Relaxed point defects in Na3AuGa4Si8O24 (P2)

Each is one defect in a periodic cell, named by the atoms that it adds and removes. Nearby atoms may have rearranged, and its site needn't be the most stable one. Unless it was free, the lattice is the bulk crystal's, which may come from another functional.

O in place of one Ga atom (Au2Ga7Na6O49Si16, charge +1, atomic moments summing to 1.8 μB), loosely relaxed in r2SCAN:
80
Lattice="-2.9289 0 -9.1439 5.2969 -8.7622 0.0043 -5.2969 -8.7622 -0.0043" pbc="T T T"
Na -2.919 -17.487 -9.112
Ga -0.248 -10.53 -9.135
Na -2.883 -8.786 -9.089
Na -5.598 -5.232 -9.109
Ga -2.912 -3.445 -9.139
Na -0.203 -5.226 -9.045
O -4.651 -11.967 -8.17
O -1.994 -10.726 -8.152
O 0.64 -12.066 -8.075
O -1.99 -1.903 -8.137
O 0.454 -9.228 -7.954
O -2.269 -13.473 -7.852
O -4.881 -9.192 -7.92
O -2.235 -4.706 -7.89
O -6.46 -7.058 -7.823
O -1.153 -7.084 -7.824
O -3.824 -6.825 -7.83
O 1.493 -6.878 -7.619
Si -5.083 -7.747 -7.273
Si -2.414 -6.181 -7.315
Si -2.407 -14.924 -7.197
Si 0.2 -7.828 -7.21
Si -4.748 -12.033 -6.541
Si -2.084 -10.566 -6.529
Si -2.034 -1.69 -6.509
Si 0.591 -12.017 -6.441
O -3.315 -11.5 -5.964
O -2.427 -9.116 -5.951
O 0.115 -4.704 -5.981
O -0.644 -11.07 -5.935
O 3.075 -8.98 -5.918
O -3.301 -2.596 -5.936
O -0.591 -2.234 -5.949
O 0.249 -13.431 -5.656
O -2.504 -6.305 -5.658
O -2.175 -14.965 -5.558
O 0.013 -7.946 -5.637
O -5.067 -7.617 -5.632
Na -4.25 -9.604 -4.703
Ga -1.548 -8.054 -4.668
Au -1.506 -4.515 -4.745
Au -1.631 -13.263 -4.573
Na 1.19 -9.503 -4.569
Ga -4.158 -6.195 -4.563
Ga -1.508 -16.619 -4.529
O 0.62 -6.228 -3.84
O -3.153 -7.661 -3.554
O -0.436 -15.144 -3.463
O 2.251 -7.873 -3.456
O -3.25 -4.795 -3.451
O -3.173 -13.518 -3.372
O -0.673 -6.505 -3.417
O -2.117 -11.386 -3.313
O -5.951 -9.105 -3.291
O -0.812 -9.123 -3.278
O 0.483 -11.397 -3.242
O 0.466 -2.654 -3.227
O -2.191 -2.495 -3.235
Si -3.482 -12.09 -2.653
Si 1.828 -12.122 -2.685
Si -0.811 -10.58 -2.668
Si -0.83 -1.792 -2.657
Si 2.175 -7.861 -1.864
Si -3.168 -7.838 -1.916
Si -0.503 -15 -1.832
Si -0.523 -6.279 -1.727
O -3.333 -9.331 -1.371
O -0.652 -13.512 -1.27
O -1.832 -7.131 -1.27
O 3.513 -7.096 -1.264
O 0.859 -6.994 -1.308
O -4.418 -6.945 -1.32
O -0.657 -4.773 -1.256
O 1.958 -9.316 -1.233
O 1.772 -12.115 -1.058
O -0.893 -10.701 -1.053
O -3.532 -12.069 -1.04
O -0.883 -1.966 -1.027
Ga 0.021 -12.227 -0.017
Ga -2.627 -10.486 -0.016

O in place of one Ga atom (Au2Ga7Na6O49Si16, charge +3), loosely relaxed in r2SCAN:
80
Lattice="-2.9289 0 -9.1439 5.2969 -8.7622 0.0043 -5.2969 -8.7622 -0.0043" pbc="T T T"
Ga -2.961 -3.458 -9.118
Na -8.117 -8.768 -9.008
O -2.005 -10.635 -8.169
O -4.655 -12.063 -8.125
O 0.597 -12.066 -8.075
O -1.98 -1.986 -8.084
O -3.722 -6.966 -7.89
O -2.268 -4.749 -7.897
O -2.218 -13.423 -7.816
O -4.894 -9.305 -7.85
O 0.453 -9.214 -7.845
O -6.361 -7.057 -7.839
O -1.012 -6.996 -7.674
O 1.627 -6.891 -7.567
Si -5.005 -7.811 -7.294
Si -2.409 -6.211 -7.278
Si -2.269 -14.894 -7.213
Si 0.327 -7.772 -7.199
Si -4.655 -12.111 -6.513
Si -2.061 -10.445 -6.54
Si -2.074 -1.865 -6.464
Si 0.505 -12.054 -6.444
O -3.381 -11.269 -5.962
O -0.684 -11.068 -5.933
O -2.199 -8.973 -5.922
O -3.377 -2.684 -5.914
O -2.084 -0.387 -5.863
O 0.47 -4.804 -5.782
O -0.791 -2.751 -5.814
O -4.978 -7.654 -5.655
O -2.545 -6.332 -5.653
O -2.002 -14.977 -5.576
O 0.141 -13.427 -5.598
O 0.269 -7.884 -5.421
Ga -1.309 -16.644 -4.648
Na 1.182 -9.782 -4.573
Na -4.112 -9.527 -4.576
O 1.187 -7.051 -4.581
Ga -4.111 -6.094 -4.577
Au -1.144 -4.535 -4.617
Au -1.779 -13.295 -4.531
Ga -1.618 -7.882 -4.498
O 2.096 -7.888 -3.724
O -0.922 -6.216 -3.569
O -3.067 -4.666 -3.551
O -0.38 -15.093 -3.494
O -3.246 -7.655 -3.496
O -3.392 -13.565 -3.365
O -2.134 -11.51 -3.333
O -0.835 -9.148 -3.284
O 0.451 -11.448 -3.233
O -6.026 -8.973 -3.227
O 0.457 -2.505 -3.186
O -2.239 -2.31 -3.215
Si 1.867 -12.055 -2.7
Si -0.85 -10.626 -2.682
Si -3.567 -12.109 -2.638
Si -0.865 -1.683 -2.607
Si -0.519 -14.976 -1.869
Si -3.221 -7.814 -1.858
Si 2.041 -7.773 -1.947
Si -0.659 -6.133 -1.932
O 0.74 -6.894 -1.572
O 3.377 -6.993 -1.473
O -3.326 -9.309 -1.306
O 1.919 -9.217 -1.304
O -1.867 -7.057 -1.312
O -4.506 -6.974 -1.261
O -0.71 -4.663 -1.329
O -0.658 -13.515 -1.248
O 1.775 -12.067 -1.068
O -0.942 -10.748 -1.062
O -3.569 -12.062 -1.026
O -0.918 -1.873 -0.978
Na -0.096 -8.765 -0.135
Ga 0.034 -12.222 -0.029
Ga -2.646 -10.537 -0.004
Ga 2.65 -10.472 -0.001
Na -2.647 -5.194 -0.002
Na 2.647 -5.192 0

O in place of one Ga atom (Au2Ga7Na6O49Si16, charge -1, atomic moments summing to 1.9 μB), loosely relaxed in r2SCAN:
80
Lattice="-2.9289 0 -9.1439 5.2969 -8.7622 0.0043 -5.2969 -8.7622 -0.0043" pbc="T T T"
Ga -5.54 -10.514 -9.139
Ga -0.266 -10.506 -9.11
Na -2.915 -8.736 -9.139
Na -5.545 -5.274 -9.103
Na -0.281 -5.261 -9.123
Ga -2.931 -3.481 -9.108
Na -8.162 -8.752 -9.042
O -4.598 -12.033 -8.162
O 0.636 -12.08 -8.051
O -1.98 -10.686 -8.107
O -1.965 -1.987 -8.06
O -2.167 -13.54 -7.899
O 0.456 -9.25 -7.888
O -2.284 -4.782 -7.889
O -4.869 -9.29 -7.842
O -6.471 -7.18 -7.845
O -1.197 -7.15 -7.843
O -3.854 -6.898 -7.823
O 1.496 -6.907 -7.729
Si -2.456 -6.247 -7.271
Si -2.403 -14.981 -7.215
Si -5.094 -7.823 -7.233
Si 0.196 -7.812 -7.215
Si -4.605 -12.144 -6.546
Si -2.028 -10.474 -6.48
Si 0.573 -12.111 -6.412
O -0.209 -5.03 -6.352
Si -2.014 -1.873 -6.433
O -4.07 -13.623 -5.991
O -3.364 -11.259 -5.956
O -0.642 -11.136 -5.904
O -2.243 -9.028 -5.864
O -3.315 -2.71 -5.879
O -0.638 -2.62 -5.848
O -2.106 -0.41 -5.841
O 0.282 -13.537 -5.692
O -2.115 -15.151 -5.624
O 0.123 -7.802 -5.63
O -5.045 -7.701 -5.604
O -2.537 -6.33 -5.641
Au -1.744 -13.346 -4.552
Na 1.16 -9.493 -4.62
Ga -1.433 -7.811 -4.584
Ga -1.487 -16.657 -4.526
Na -4.086 -9.553 -4.535
Ga -4.133 -6.171 -4.538
Au -1.126 -4.441 -4.492
O -0.448 -15.197 -3.465
O 2.244 -7.902 -3.501
O -3.176 -7.676 -3.508
O -0.776 -6.262 -3.516
O -5.976 -9.141 -3.258
O -3.464 -4.872 -3.261
O -3.305 -13.598 -3.157
O -2.187 -11.299 -3.212
O 0.48 -11.324 -3.202
O -0.784 -9.058 -3.25
O -2.171 -2.611 -3.173
O 0.481 -2.624 -3.139
Si -0.842 -10.525 -2.651
Si 1.766 -12.163 -2.649
Si -3.479 -12.126 -2.583
Si -0.844 -1.812 -2.605
Si -3.164 -7.8 -1.877
Si 2.143 -7.834 -1.922
Si -0.548 -6.209 -1.907
Si -0.513 -14.997 -1.846
O 0.82 -6.958 -1.434
O -0.654 -13.507 -1.27
O -3.321 -9.279 -1.273
O -1.813 -7.087 -1.285
O 3.47 -7.061 -1.296
O -4.449 -6.95 -1.283
O -0.664 -4.741 -1.266
O 1.962 -9.262 -1.203
O 1.756 -12.066 -1.01
O -3.538 -12.028 -0.957
O -0.885 -10.678 -1.024
O -0.896 -1.949 -0.971
Ga 0.056 -12.25 -0.003

O in place of one Ga atom (Au2Ga7Na6O49Si16, charge -3), loosely relaxed in r2SCAN:
80
Lattice="-2.9289 0 -9.1439 5.2969 -8.7622 0.0043 -5.2969 -8.7622 -0.0043" pbc="T T T"
Na -2.897 -0.038 -9.078
O -4.672 -11.923 -8.29
O -2.007 -10.616 -8.156
O 0.595 -12.09 -8.116
O -2.079 -1.966 -8.09
O 0.405 -9.258 -8.002
O -4.991 -9.209 -7.895
O -2.268 -4.764 -7.905
O -2.135 -13.381 -7.834
O -1.107 -7.063 -7.809
O 1.599 -7.057 -7.767
O -6.452 -6.973 -7.831
O -3.782 -6.945 -7.834
Si 0.241 -7.855 -7.255
Si -5.128 -7.738 -7.268
Si -2.422 -6.222 -7.261
Si -2.499 -14.827 -7.213
Si -4.628 -12.142 -6.671
O -4.332 -13.712 -6.628
Si 0.544 -12.214 -6.476
Si -2.032 -10.533 -6.51
Si -2.051 -1.981 -6.464
O -3.421 -11.249 -6.105
O -0.707 -11.291 -5.958
O -0.691 -2.764 -6.018
O -2.238 -9.097 -5.863
O -4.845 -4.919 -5.873
O -3.394 -2.728 -5.918
O -2.122 -0.515 -5.851
O 0.161 -8.046 -5.675
O -2.188 -15.145 -5.643
O -5.092 -7.704 -5.619
O -2.526 -6.413 -5.648
Au -0.045 -5.505 -4.969
Ga -1.511 -16.766 -4.64
Na -4.125 -9.626 -4.565
Ga -1.444 -7.913 -4.599
Ga -4.08 -6.101 -4.583
Na 1.218 -9.623 -4.538
O -3.664 -12.855 -4.162
Au -2.109 -13.96 -4.012
O 2.227 -7.827 -3.547
O -3.208 -7.742 -3.532
O -0.464 -15.095 -3.449
O -0.968 -6.363 -3.434
O 0.28 -11.448 -3.256
O -6.05 -9.083 -3.277
O -2.39 -2.433 -3.258
O -2.446 -10.82 -3.24
O -0.647 -9.019 -3.24
O -3.508 -4.878 -3.234
O 0.295 -2.582 -3.135
Si 1.673 -12.139 -2.725
Si -3.521 -11.995 -2.717
Si -0.95 -10.494 -2.706
Si -1.002 -1.785 -2.674
O -2.359 -13.159 -2.285
Si 2.099 -7.79 -1.959
Si -3.174 -7.859 -1.912
Si -0.637 -6.214 -1.88
Si -0.496 -15.02 -1.778
O 0.827 -6.834 -1.482
O -3.381 -9.28 -1.251
O -4.479 -7.073 -1.341
O 3.448 -7.068 -1.319
O 1.844 -9.196 -1.25
O -1.846 -7.153 -1.244
O -0.792 -4.764 -1.234
O 1.695 -11.988 -1.081
O -0.934 -10.67 -1.084
O -0.396 -13.676 -0.979
O 1.518 -3.115 -1.028
O -1.048 -1.907 -1.039
Ga 2.593 -10.488 -0.056
Na -0.094 -8.733 -0.055
Na -2.774 -5.22 -0.07
Na 2.609 -5.145 -0.088
Ga 0.035 -12.153 -0.008
Ga -2.718 -10.511 -0.026
Ga -0.082 -3.459 -0.01

O in place of one Ga atom (Au2Ga7Na6O49Si16, charge -5), loosely relaxed in r2SCAN:
80
Lattice="-2.9289 0 -9.1439 5.2969 -8.7622 0.0043 -5.2969 -8.7622 -0.0043" pbc="T T T"
Ga -2.923 -12.268 -9.087
Ga -5.56 -10.519 -9.08
Na -2.867 -8.757 -9.111
Na -5.539 -5.239 -9.137
Ga -2.892 -3.493 -9.052
Na -0.17 -5.318 -9.028
O -4.608 -12.104 -8.149
O 0.634 -12.128 -8.065
O -2.104 -10.748 -8.092
O -1.952 -1.901 -8.141
O 1.493 -6.752 -7.959
O -2.148 -13.521 -7.888
O 0.059 -9.348 -7.859
O -4.821 -9.225 -7.865
O -3.637 -6.946 -7.885
O -2.163 -4.818 -7.907
O -6.309 -7.016 -7.812
O -0.934 -7.113 -7.713
Si -2.392 -15.007 -7.274
Si -2.247 -6.293 -7.261
Si 0.601 -7.987 -7.184
Si -4.953 -7.745 -7.231
O 2.17 -8.746 -6.964
Si -4.716 -12.286 -6.502
Si -2.12 -10.598 -6.453
Si -2.229 -1.345 -6.549
Si 0.641 -12.073 -6.435
O -0.864 -2.963 -6.169
O 1.808 -11.076 -5.965
O -0.781 -11.395 -5.928
O -3.482 -11.35 -5.929
O 0.672 -4.998 -5.927
O -2.194 -9.159 -5.796
O -4.517 -4.767 -5.822
O -2.458 -15.108 -5.676
O -4.81 -7.534 -5.677
O 0.283 -7.752 -5.559
O -2.346 -6.442 -5.625
O -1.418 -0.748 -5.349
Au -1.552 -13.3 -4.687
Au -1.698 -4.111 -4.693
Na -4.616 -9.411 -4.608
Ga -1.413 -7.879 -4.596
Ga -4.068 -6.19 -4.615
Ga 1.241 -6.23 -4.565
Na 1.675 -9.415 -4.406
O -0.267 -14.853 -3.469
O -3.123 -7.666 -3.504
O -0.511 -6.39 -3.501
O 1.992 -7.563 -3.432
O -0.769 -9.149 -3.282
O 0.38 -11.458 -3.182
O -2.312 -11.308 -3.184
O -3.18 -4.764 -3.226
O 1.669 -4.846 -3.198
O 0.336 -2.544 -3.145
O 2.924 -10.949 -3
Si -0.93 -10.602 -2.663
Si -3.643 -12.124 -2.642
Si 1.789 -12.064 -2.626
O -5.853 -8.911 -2.612
Si -0.895 -1.657 -2.481
Si -0.463 -14.925 -1.895
Si -3.149 -7.776 -1.882
Si 2.133 -7.711 -1.87
Si -0.493 -6.181 -1.888
O 3.479 -6.929 -1.356
O -1.789 -7.048 -1.324
O -4.394 -6.868 -1.283
O -0.646 -13.473 -1.225
O -3.256 -9.229 -1.235
O 1.956 -9.175 -1.222
O 0.84 -6.868 -1.225
O -0.689 -4.726 -1.247
O -3.585 -12.038 -1.007
O 1.711 -12.04 -0.985
O -0.929 -10.689 -1.028
O -0.969 -2.063 -0.88
Na -5.334 -8.781 -0.178
Ga 2.596 -10.558 0.003

O in place of one Ga atom (Au2Ga7Na6O49Si16, charge +2, atomic moments summing to 0.9 μB), loosely relaxed in r2SCAN:
80
Lattice="-2.9289 0 -9.1439 5.2969 -8.7622 0.0043 -5.2969 -8.7622 -0.0043" pbc="T T T"
Ga -5.579 -10.526 -9.141
Ga -0.272 -10.47 -9.134
Na -5.561 -5.184 -9.139
Ga -2.949 -3.438 -9.107
Na -8.138 -8.754 -9.034
O -1.988 -10.659 -8.151
O -4.658 -12.098 -8.112
O 0.629 -12.031 -8.12
O -1.987 -1.959 -8.068
O -2.198 -13.463 -7.85
O -6.317 -7.086 -7.886
O -3.669 -7.018 -7.888
O -2.269 -4.759 -7.88
O -4.867 -9.335 -7.843
O 0.445 -9.233 -7.798
O -0.975 -6.989 -7.681
O 1.649 -6.915 -7.633
Si -4.975 -7.834 -7.301
Si -2.379 -6.229 -7.271
Si -2.236 -14.939 -7.236
Si 0.355 -7.769 -7.191
Si 0.567 -12.16 -6.485
Si -4.666 -12.13 -6.501
Si -2.025 -10.522 -6.516
Si -2.085 -1.852 -6.453
O -3.392 -11.286 -5.967
O 0.395 -13.623 -5.853
O -0.695 -11.268 -5.929
O -2.111 -9.061 -5.871
O -3.38 -2.673 -5.918
O -2.104 -0.38 -5.858
O -0.804 -2.752 -5.809
O -4.946 -7.711 -5.667
O 0.45 -4.808 -5.734
O -2.016 -15.062 -5.633
O -2.475 -6.405 -5.646
O 0.3 -7.862 -5.415
Ga -1.317 -16.609 -4.691
Na 1.15 -9.802 -4.58
Ga -4.1 -6.091 -4.645
Au -1.163 -4.5 -4.594
Au -1.89 -13.259 -4.546
Na -4.082 -9.554 -4.531
Ga -1.59 -7.896 -4.481
O 1.177 -7.026 -4.54
O 2.07 -7.876 -3.727
O -0.91 -6.195 -3.554
O -3.054 -4.624 -3.59
O -0.357 -15.044 -3.536
O -3.227 -7.657 -3.49
O -2.278 -11.316 -3.256
O 0.377 -11.474 -3.228
O -0.769 -9.112 -3.243
O -6.063 -8.935 -3.249
O 0.383 -2.489 -3.164
O -2.308 -2.249 -3.214
O 1.817 -4.812 -3.14
Si 1.824 -12.033 -2.714
Si -0.907 -10.605 -2.663
Si -3.622 -12.075 -2.6
Si -0.917 -1.639 -2.616
Si 2.035 -7.759 -1.959
Si -0.527 -14.942 -1.917
Si -3.22 -7.775 -1.851
Si -0.64 -6.106 -1.921
O 3.379 -6.973 -1.519
O 0.729 -6.905 -1.539
O -0.676 -13.496 -1.263
O -3.322 -9.252 -1.26
O 1.932 -9.192 -1.282
O -1.873 -7.007 -1.311
O -4.518 -6.935 -1.289
O -0.705 -4.644 -1.302
O 1.755 -12.059 -1.081
O -3.615 -11.978 -0.975
O -0.941 -10.739 -1.035
O -0.943 -1.82 -0.989
Na -0.074 -8.784 -0.132
Na 2.614 -5.181 -0.081
Ga 0.031 -12.237 -0.025

O in place of one Ga atom (Au2Ga7Na6O49Si16, charge -2, atomic moments summing to 0.9 μB), loosely relaxed in r2SCAN:
80
Lattice="-2.9289 0 -9.1439 5.2969 -8.7622 0.0043 -5.2969 -8.7622 -0.0043" pbc="T T T"
Ga -2.991 -3.428 -9.121
O -4.682 -11.895 -8.321
O -2.007 -10.651 -8.162
O 0.591 -12.08 -8.109
O -2.091 -1.906 -8.082
O -2.194 -13.457 -7.924
O 0.374 -9.265 -7.897
O -4.931 -9.229 -7.896
O -6.36 -7.018 -7.874
O -2.257 -4.72 -7.873
O 1.64 -7.06 -7.757
O -3.716 -6.955 -7.803
O -1.064 -7.009 -7.832
Si -2.371 -14.915 -7.288
Si -5.047 -7.769 -7.257
Si -2.377 -6.188 -7.258
Si 0.254 -7.812 -7.249
Si -4.687 -12.074 -6.706
O 0.765 -4.902 -6.645
Si 0.545 -12.202 -6.466
Si -2.043 -10.545 -6.522
Si -2.076 -1.924 -6.459
O -3.451 -11.227 -6.124
O -0.749 -11.341 -5.95
O -0.726 -2.716 -5.998
O -2.206 -9.096 -5.885
O -4.803 -4.925 -5.9
O -3.422 -2.668 -5.91
O -2.132 -0.458 -5.84
O -2.111 -15.133 -5.7
O 0.137 -7.82 -5.642
O -5.036 -7.704 -5.609
O -2.404 -6.35 -5.627
Au 0.081 -5.515 -4.892
Ga -1.457 -16.777 -4.605
Na 1.19 -9.565 -4.556
Ga -1.497 -7.92 -4.581
Ga -4.049 -6.078 -4.604
Na -4.094 -9.664 -4.524
O -3.718 -12.868 -4.292
Au -2.207 -14.03 -4.027
O -0.519 -15.096 -3.471
O 2.264 -7.826 -3.512
O -3.202 -7.69 -3.53
O -0.84 -6.403 -3.387
O 0.265 -11.475 -3.27
O -5.994 -9.121 -3.271
O -0.723 -9.087 -3.308
O -3.488 -4.876 -3.258
O -2.418 -2.412 -3.254
O -2.458 -11.009 -3.221
O 0.222 -2.694 -3.12
Si -3.617 -12.077 -2.68
Si 1.662 -12.143 -2.729
Si -0.979 -10.549 -2.725
Si -1.026 -1.805 -2.658
O -2.772 -13.452 -2.267
Si -3.171 -7.795 -1.899
Si 2.145 -7.812 -1.915
Si -0.508 -14.982 -1.798
Si -0.575 -6.234 -1.814
O 0.85 -6.911 -1.404
O -3.413 -9.229 -1.279
O 3.512 -7.114 -1.279
O -4.437 -6.932 -1.333
O -0.539 -13.547 -1.161
O 1.897 -9.228 -1.228
O -1.822 -7.146 -1.229
O -0.721 -4.772 -1.204
O 1.69 -12.012 -1.085
O -0.942 -10.642 -1.102
O 1.521 -3.056 -1.007
O -1.049 -1.911 -1.021
Ga -2.721 -10.461 -0.052
Na -0.052 -8.752 -0.054
Na -2.722 -5.193 -0.083
Ga 0.015 -12.154 -0.046
Ga 2.604 -10.509 -0.014
Na 5.265 -8.79 0.002
Na 2.627 -5.143 -0.03

O in place of one Ga atom (Au2Ga7Na6O49Si16, charge -4, atomic moments summing to 0.9 μB), loosely relaxed in r2SCAN:
80
Lattice="-2.9289 0 -9.1439 5.2969 -8.7622 0.0043 -5.2969 -8.7622 -0.0043" pbc="T T T"
Na 2.358 -8.781 -9.097
Na -2.947 -8.739 -9.126
Ga -2.95 -3.438 -9.141
O -4.709 -11.969 -8.331
O -1.945 -10.642 -8.167
O 0.622 -12.098 -8.108
O -2.094 -1.934 -8.061
O -2.181 -13.48 -7.979
O 0.403 -9.288 -7.946
O -4.964 -9.215 -7.92
O -6.432 -7.012 -7.874
O 1.562 -7.044 -7.853
O -2.248 -4.757 -7.874
O -1.112 -7.076 -7.802
O -3.769 -6.939 -7.809
Si 0.248 -7.854 -7.259
Si -5.117 -7.759 -7.272
Si -2.494 -14.898 -7.243
Si -2.407 -6.215 -7.241
Si -4.626 -12.147 -6.701
O -4.285 -13.7 -6.601
Si 0.551 -12.227 -6.471
Si -2.022 -10.517 -6.531
Si -2.043 -1.994 -6.44
O -3.503 -11.078 -6.287
O -0.735 -11.343 -5.964
O -0.706 -2.822 -6.027
O -4.825 -4.95 -5.906
O -3.402 -2.734 -5.898
O -2.171 -9.101 -5.818
O -2.094 -0.55 -5.788
O -2.273 -15.297 -5.712
O 0.183 -7.985 -5.674
O -5.064 -7.723 -5.631
O -2.459 -6.394 -5.625
Au 0.187 -5.435 -4.8
Ga -1.531 -16.71 -4.623
Ga -1.402 -7.855 -4.582
Ga -4.073 -6.14 -4.591
Na -4.083 -9.675 -4.516
Na 1.219 -9.606 -4.535
O -3.405 -12.483 -4.402
Au -1.902 -13.704 -4.119
O -0.463 -15.14 -3.513
O 2.209 -7.84 -3.509
O -3.204 -7.697 -3.511
O -0.871 -6.359 -3.389
O -6.027 -9.115 -3.291
O -0.684 -9.032 -3.251
O -3.515 -4.865 -3.288
O 0.299 -11.412 -3.23
O -2.4 -2.432 -3.24
O 0.235 -2.698 -3.122
O -2.42 -10.916 -2.972
Si 1.673 -12.151 -2.723
Si -3.586 -12.125 -2.736
Si -1 -1.806 -2.669
Si -0.926 -10.483 -2.637
O 2.081 -4.913 -2.322
Si -0.555 -14.96 -1.863
Si -3.213 -7.759 -1.881
Si 2.099 -7.798 -1.927
Si -0.592 -6.217 -1.822
O 0.759 -7.002 -1.353
O -0.65 -13.5 -1.257
O 3.472 -7.088 -1.324
O -4.489 -6.894 -1.334
O -3.435 -9.171 -1.203
O 1.91 -9.236 -1.244
O -1.872 -7.089 -1.229
O -0.741 -4.771 -1.171
O 1.694 -12.051 -1.078
O -3.751 -11.801 -1.012
O -0.849 -10.591 -1.011
O -1.035 -1.908 -1.028
Ga -0.001 -12.182 -0.052
Ga -2.717 -10.476 -0.056
Na 2.567 -5.135 -0.121
Ga 2.62 -10.515 -0.041
Na -2.69 -5.225 -0.006

O in place of one Si atom (Au2Ga8Na6O49Si15, charge +2), loosely relaxed in r2SCAN:
80
Lattice="-2.9289 0 -9.1439 5.2969 -8.7622 0.0043 -5.2969 -8.7622 -0.0043" pbc="T T T"
Ga -0.28 -10.52 -9.137
O -2.067 -1.88 -8.26
O -4.724 -12.063 -8.166
O 0.581 -12.062 -8.128
O -2.003 -10.64 -8.148
O -4.955 -9.178 -7.953
O 0.457 -9.24 -7.853
O -2.279 -13.38 -7.842
O -2.245 -4.665 -7.836
O -3.636 -6.979 -7.69
O -1.004 -6.974 -7.731
O -6.315 -6.883 -7.67
O 1.625 -6.886 -7.68
Si -2.351 -14.828 -7.201
Si -5.008 -7.762 -7.221
Si 0.323 -7.782 -7.221
Si -2.324 -6.135 -7.245
Si -2.131 -1.675 -6.609
Si 0.606 -12.203 -6.495
Si -4.793 -12.006 -6.536
Si -2.064 -10.541 -6.526
O -0.764 -2.366 -6.086
O -3.46 -11.237 -6.023
O 1.846 -11.245 -6.014
O -0.866 -11.568 -5.92
O -2.003 -9.098 -5.853
O 3.103 -8.969 -5.92
O -4.675 -4.904 -5.874
O 0.313 -4.685 -5.675
O -4.98 -7.722 -5.568
O 0.313 -7.664 -5.564
O -2.266 -6.158 -5.55
O -2.407 -14.74 -5.51
Ga -4.113 -6.173 -4.598
Au -1.438 -4.52 -4.587
Ga -1.308 -16.756 -4.508
Au -1.966 -12.852 -4.48
Na 1.257 -9.57 -4.526
Ga -1.35 -7.945 -4.498
Ga 1.219 -6.307 -4.531
Na -3.958 -9.774 -4.271
O -3.032 -7.6 -3.555
O -0.441 -3.118 -3.612
O -0.391 -15.129 -3.505
O -2.239 -11.142 -3.517
O 2.287 -7.647 -3.499
O -0.327 -6.429 -3.433
O -3.149 -4.688 -3.448
O 0.217 -11.625 -3.262
O -5.927 -9.227 -3.278
O 2.598 -10.854 -3.21
O -0.604 -9.114 -3.222
O -3.105 -13.674 -3.033
Si -1.143 -1.907 -2.78
Si 1.65 -12.056 -2.688
Si -0.935 -10.599 -2.713
O 1.35 -3.911 -2.408
Si -0.403 -14.984 -1.866
Si -3.057 -7.816 -1.915
Si 2.241 -7.779 -1.834
Si -0.426 -6.255 -1.793
O -3.337 -9.319 -1.444
O -0.628 -13.543 -1.253
O -1.646 -7.255 -1.309
O 3.671 -7.176 -1.304
O -4.277 -6.866 -1.342
O 1.029 -6.806 -1.279
O 1.972 -9.204 -1.192
O -0.801 -4.853 -1.158
O 1.666 -12.057 -1.063
O -1.002 -10.741 -1.077
O 1.726 -3.572 -1.066
O -1 -2.059 -1.143
Na -0.085 -0.038 -0.237
Ga -2.68 -10.466 -0.066
Na -0.041 -8.771 -0.067
Na -2.744 -5.217 -0.064
Ga -0.042 -12.205 -0.032
Na 2.73 -5.288 -0.002
Ga -0.078 -3.513 -0.04

O in place of one Si atom (Au2Ga8Na6O49Si15, charge +4), loosely relaxed in r2SCAN:
80
Lattice="-2.9289 0 -9.1439 5.2969 -8.7622 0.0043 -5.2969 -8.7622 -0.0043" pbc="T T T"
Ga -2.957 -12.229 -9.133
Ga -0.352 -10.505 -9.13
Ga -5.512 -10.349 -9.058
Na -0.19 -5.307 -9.121
Ga -3.141 -3.47 -9.061
O -2.063 -10.629 -8.154
O -1.992 -1.907 -8.22
O -4.714 -12.042 -8.149
O 0.532 -12.084 -8.049
O -2.153 -4.626 -7.955
O 0.417 -9.234 -7.911
O -2.276 -13.422 -7.809
O -4.803 -9.142 -7.85
O -6.369 -6.985 -7.732
O -1.088 -6.993 -7.709
O 1.548 -6.882 -7.682
O -3.748 -6.757 -7.697
Si -2.35 -6.055 -7.279
Si -2.374 -14.9 -7.248
Si 0.256 -7.8 -7.244
Si -5.001 -7.698 -7.201
Si -2.054 -1.731 -6.556
Si -4.723 -12.04 -6.509
Si -2.086 -10.442 -6.523
Si 0.519 -11.999 -6.412
O -3.349 -11.358 -5.987
O -3.327 -2.628 -5.994
O -0.657 -2.352 -6.009
O -0.664 -11 -5.941
O -2.265 -8.969 -5.888
O 3.11 -9.027 -5.887
O 0.3 -4.736 -5.698
O 0.143 -13.38 -5.56
O 0.235 -7.726 -5.579
O -5.007 -7.612 -5.554
O -2.428 -5.965 -5.591
O -2.379 -14.948 -5.548
Ga 1.167 -6.38 -4.574
Au -1.419 -4.508 -4.562
Ga -1.326 -16.802 -4.498
Au -1.723 -13.235 -4.545
Na 1.246 -9.644 -4.508
Ga -1.412 -8.029 -4.495
Ga -4.123 -6.164 -4.512
Na -3.996 -9.709 -4.447
O -2.056 -11.437 -3.642
O 2.278 -7.67 -3.504
O -3.047 -7.601 -3.526
O -0.314 -3.205 -3.506
O -0.389 -15.172 -3.445
O -0.361 -6.494 -3.439
O -3.11 -4.725 -3.408
O -3.189 -13.685 -3.337
O -5.86 -9.262 -3.274
O 0.344 -11.597 -3.226
O 2.731 -10.936 -3.203
O -0.728 -9.211 -3.238
Si -0.902 -10.708 -2.708
Si -1.047 -1.926 -2.717
O -3.675 -12.28 -2.611
Si 1.74 -12.083 -2.635
Si -3.058 -7.829 -1.878
Si -0.41 -15.017 -1.808
Si 2.233 -7.802 -1.841
Si -0.418 -6.262 -1.802
O -3.297 -9.333 -1.36
O 1.7 -3.663 -1.392
O 1.943 -9.25 -1.255
O -1.658 -7.21 -1.283
O 3.647 -7.201 -1.28
O -4.283 -6.888 -1.301
O 1.03 -6.818 -1.29
O -0.643 -13.554 -1.231
O -0.692 -4.801 -1.207
O -1.055 -10.817 -1.085
O -0.948 -2.058 -1.078
O 1.712 -12.079 -1.012
Na -0.057 -0.03 -0.145
Na 0.006 -8.71 -0.036
Na -2.705 -5.255 -0.046
